Relaxed structures from a DFT study of CCHCHCCHCC adsorbed on Ru(10-15)

They can include metastable forms and reference structures, such as a clean host or a free molecule. Learned potentials proposed many of the starting structures, and made any amorphous part.

A slab (C7H3Ru80), relaxed in rev-vdW-DF2 with the first 40 atoms held:
90
Lattice="12.5651 0 0 -1.1695 10.7792 0 0 0 22.5" pbc="T T F"
Ru 6.883 0.747 6
Ru 6.591 3.442 6
Ru 6.299 6.136 6
Ru 6.006 8.831 6
Ru 0.308 0.034 6.134
Ru 0.016 2.728 6.134
Ru -0.276 5.423 6.134
Ru -0.569 8.118 6.134
Ru 4.544 1.856 6.804
Ru 4.252 4.551 6.804
Ru 3.96 7.246 6.804
Ru 3.667 9.941 6.804
Ru 10.535 1.143 6.937
Ru 10.242 3.838 6.937
Ru 9.95 6.533 6.937
Ru 9.657 9.227 6.937
Ru 2.498 0.271 7.607
Ru 2.205 2.966 7.607
Ru 1.913 5.661 7.607
Ru 1.621 8.355 7.607
Ru 8.196 2.252 7.741
Ru 7.903 4.947 7.741
Ru 7.611 7.642 7.741
Ru 7.318 10.337 7.741
Ru 0.159 1.381 8.411
Ru -0.134 4.075 8.411
Ru -0.426 6.77 8.411
Ru -0.718 9.465 8.411
Ru 6.149 0.667 8.544
Ru 5.857 3.362 8.544
Ru 5.564 6.057 8.544
Ru 5.272 8.752 8.544
Ru 10.385 2.49 9.214
Ru 10.092 5.185 9.214
Ru 9.8 7.88 9.214
Ru 9.508 10.574 9.214
Ru 3.81 1.777 9.348
Ru 3.518 4.471 9.348
Ru 3.225 7.166 9.348
Ru 2.933 9.861 9.348
Ru 8.329 0.896 10.009
Ru 8.038 3.617 9.998
Ru 7.778 6.268 10.047
Ru 7.441 8.997 9.989
Ru 1.765 0.187 10.117
Ru 1.468 2.879 10.117
Ru 1.182 5.568 10.119
Ru 0.889 8.271 10.115
Ru 5.996 2.029 10.809
Ru 5.71 4.698 10.8
Ru 5.412 7.415 10.808
Ru 5.112 10.086 10.804
Ru 11.111 9.4 10.938
Ru 11.954 1.305 10.975
Ru 11.695 4 10.968
Ru 11.397 6.706 10.951
Ru 3.923 0.43 11.631
Ru 3.633 3.114 11.632
Ru 3.347 5.814 11.636
Ru 3.05 8.517 11.63
Ru 9.637 2.353 11.696
Ru 9.025 7.793 11.696
Ru 8.754 10.541 11.753
Ru 9.345 5.163 12.038
Ru 1.576 1.52 12.346
Ru 1.345 4.192 12.337
Ru 1.058 6.908 12.337
Ru 0.715 9.619 12.339
Ru 7.489 0.817 12.483
Ru 6.896 6.203 12.497
Ru 7.223 3.482 12.605
Ru 6.608 8.906 12.591
Ru 11.862 2.683 13.141
Ru 11.757 5.362 13.127
Ru 11.388 8.056 13.126
Ru 11.068 10.753 13.118
Ru 5.276 1.937 13.24
C 9.151 3.488 13.249
Ru 4.991 4.625 13.234
Ru 4.687 7.327 13.239
Ru 4.4 10.028 13.243
C 8.497 9.192 13.254
C 9.41 8.285 13.748
C 9.87 5.856 14.02
C 10.029 3.454 14.403
C 9.838 7.204 14.555
C 10.393 4.782 14.826
H 9.976 2.63 15.127
H 10.012 7.349 15.63
H 10.816 4.962 15.822

A slab (C7H3Ru80), relaxed in rev-vdW-DF2 with the first 40 atoms held:
90
Lattice="12.5651 0 0 -1.1695 10.7792 0 0 0 22.5" pbc="T T F"
Ru 6.883 0.747 6
Ru 6.591 3.442 6
Ru 6.299 6.136 6
Ru 6.006 8.831 6
Ru 0.308 0.034 6.134
Ru 0.016 2.728 6.134
Ru -0.276 5.423 6.134
Ru -0.569 8.118 6.134
Ru 4.544 1.856 6.804
Ru 4.252 4.551 6.804
Ru 3.96 7.246 6.804
Ru 3.667 9.941 6.804
Ru 10.535 1.143 6.937
Ru 10.242 3.838 6.937
Ru 9.95 6.533 6.937
Ru 9.657 9.227 6.937
Ru 2.498 0.271 7.607
Ru 2.205 2.966 7.607
Ru 1.913 5.661 7.607
Ru 1.621 8.355 7.607
Ru 8.196 2.252 7.741
Ru 7.903 4.947 7.741
Ru 7.611 7.642 7.741
Ru 7.318 10.337 7.741
Ru 0.159 1.381 8.411
Ru -0.134 4.075 8.411
Ru -0.426 6.77 8.411
Ru -0.718 9.465 8.411
Ru 6.149 0.667 8.544
Ru 5.857 3.362 8.544
Ru 5.564 6.057 8.544
Ru 5.272 8.752 8.544
Ru 10.385 2.49 9.214
Ru 10.092 5.185 9.214
Ru 9.8 7.88 9.214
Ru 9.508 10.574 9.214
Ru 3.81 1.777 9.348
Ru 3.518 4.471 9.348
Ru 3.225 7.166 9.348
Ru 2.933 9.861 9.348
Ru 8.34 0.907 10.012
Ru 8.045 3.606 10.014
Ru 7.773 6.312 10.016
Ru 7.468 8.991 10.015
Ru 1.772 0.184 10.106
Ru 1.474 2.884 10.12
Ru 1.186 5.585 10.124
Ru 0.88 8.275 10.113
Ru 5.989 2.009 10.79
Ru 5.698 4.72 10.799
Ru 5.404 7.427 10.766
Ru 5.129 10.095 10.807
Ru 11.989 1.306 10.936
Ru 11.693 3.988 10.925
Ru 11.089 9.381 10.945
Ru 11.387 6.675 10.963
Ru 3.932 0.431 11.647
Ru 3.622 3.133 11.644
Ru 3.323 5.791 11.616
Ru 3.02 8.532 11.624
Ru 9.65 2.401 11.743
Ru 9.067 7.812 11.725
Ru 9.304 5.133 11.801
Ru 8.738 10.493 11.751
Ru 1.652 1.492 12.321
Ru 1.295 4.231 12.337
Ru 1.023 6.935 12.33
Ru 0.68 9.621 12.331
Ru 7.527 0.79 12.481
Ru 7.232 3.498 12.517
Ru 7.021 6.235 12.564
Ru 6.71 8.98 12.556
Ru 11.957 2.644 13.103
Ru 11.609 5.32 13.127
Ru 11.346 8.046 13.098
Ru 11.022 10.743 13.088
Ru 5.284 1.921 13.23
Ru 4.542 7.32 13.227
Ru 4.381 10.075 13.237
Ru 4.946 4.65 13.307
C 10.372 3.655 13.604
C 9.085 4.138 13.65
C 6.459 7.628 13.965
C 6.978 5.152 14.304
C 7.967 4.137 14.527
C 5.748 7.062 15.071
C 5.95 5.618 15.187
H 7.965 3.508 15.426
H 5.344 7.649 15.903
H 5.686 5.09 16.113

A slab (C7H3Ru80), relaxed in rev-vdW-DF2 with the first 40 atoms held:
90
Lattice="12.5651 0 0 -1.1695 10.7792 0 0 0 22.5" pbc="T T F"
Ru 6.883 0.747 6
Ru 6.591 3.442 6
Ru 6.299 6.136 6
Ru 6.006 8.831 6
Ru 0.308 0.034 6.134
Ru 0.016 2.728 6.134
Ru -0.276 5.423 6.134
Ru -0.569 8.118 6.134
Ru 4.544 1.856 6.804
Ru 4.252 4.551 6.804
Ru 3.96 7.246 6.804
Ru 3.667 9.941 6.804
Ru 10.535 1.143 6.937
Ru 10.242 3.838 6.937
Ru 9.95 6.533 6.937
Ru 9.657 9.227 6.937
Ru 2.498 0.271 7.607
Ru 2.205 2.966 7.607
Ru 1.913 5.661 7.607
Ru 1.621 8.355 7.607
Ru 8.196 2.252 7.741
Ru 7.903 4.947 7.741
Ru 7.611 7.642 7.741
Ru 7.318 10.337 7.741
Ru 0.159 1.381 8.411
Ru -0.134 4.075 8.411
Ru -0.426 6.77 8.411
Ru -0.718 9.465 8.411
Ru 6.149 0.667 8.544
Ru 5.857 3.362 8.544
Ru 5.564 6.057 8.544
Ru 5.272 8.752 8.544
Ru 10.385 2.49 9.214
Ru 10.092 5.185 9.214
Ru 9.8 7.88 9.214
Ru 9.508 10.574 9.214
Ru 3.81 1.777 9.348
Ru 3.518 4.471 9.348
Ru 3.225 7.166 9.348
Ru 2.933 9.861 9.348
Ru 8.351 0.913 10.008
Ru 8.027 3.597 10.017
Ru 7.761 6.289 10.001
Ru 7.468 8.991 10.011
Ru 1.763 0.187 10.107
Ru 1.47 2.878 10.128
Ru 1.185 5.594 10.117
Ru 0.892 8.28 10.126
Ru 5.993 2.001 10.814
Ru 5.692 4.723 10.82
Ru 5.425 7.402 10.796
Ru 5.127 10.11 10.802
Ru 11.979 1.263 10.897
Ru 11.692 4.01 10.899
Ru 11.394 6.686 10.93
Ru 11.085 9.383 10.939
Ru 3.913 0.405 11.635
Ru 3.651 3.126 11.6
Ru 3.321 5.821 11.65
Ru 3.054 8.515 11.64
Ru 9.033 7.791 11.739
Ru 8.744 10.495 11.744
Ru 9.554 2.426 11.83
Ru 9.322 5.093 11.767
Ru 1.016 6.975 12.324
Ru 0.667 9.615 12.342
Ru 1.572 1.548 12.433
Ru 1.275 4.253 12.375
Ru 7.606 0.778 12.476
Ru 7.208 3.512 12.512
Ru 7 6.248 12.47
Ru 6.67 8.905 12.479
Ru 11.764 2.623 13.046
Ru 11.528 5.375 13.149
Ru 11.305 8.041 13.084
Ru 10.999 10.744 13.081
Ru 4.733 7.298 13.224
Ru 4.433 10.05 13.227
Ru 5.258 1.901 13.271
Ru 4.958 4.644 13.28
C 10.061 3.818 13.434
C 3.676 3.073 13.697
C 2.265 2.941 13.888
C -0.015 3.742 14.551
C 1.426 3.84 14.627
C 10.234 4.521 14.694
C 11.57 4.533 15.24
H 9.437 5.107 15.16
H 1.898 4.596 15.273
H 11.808 5.146 16.117
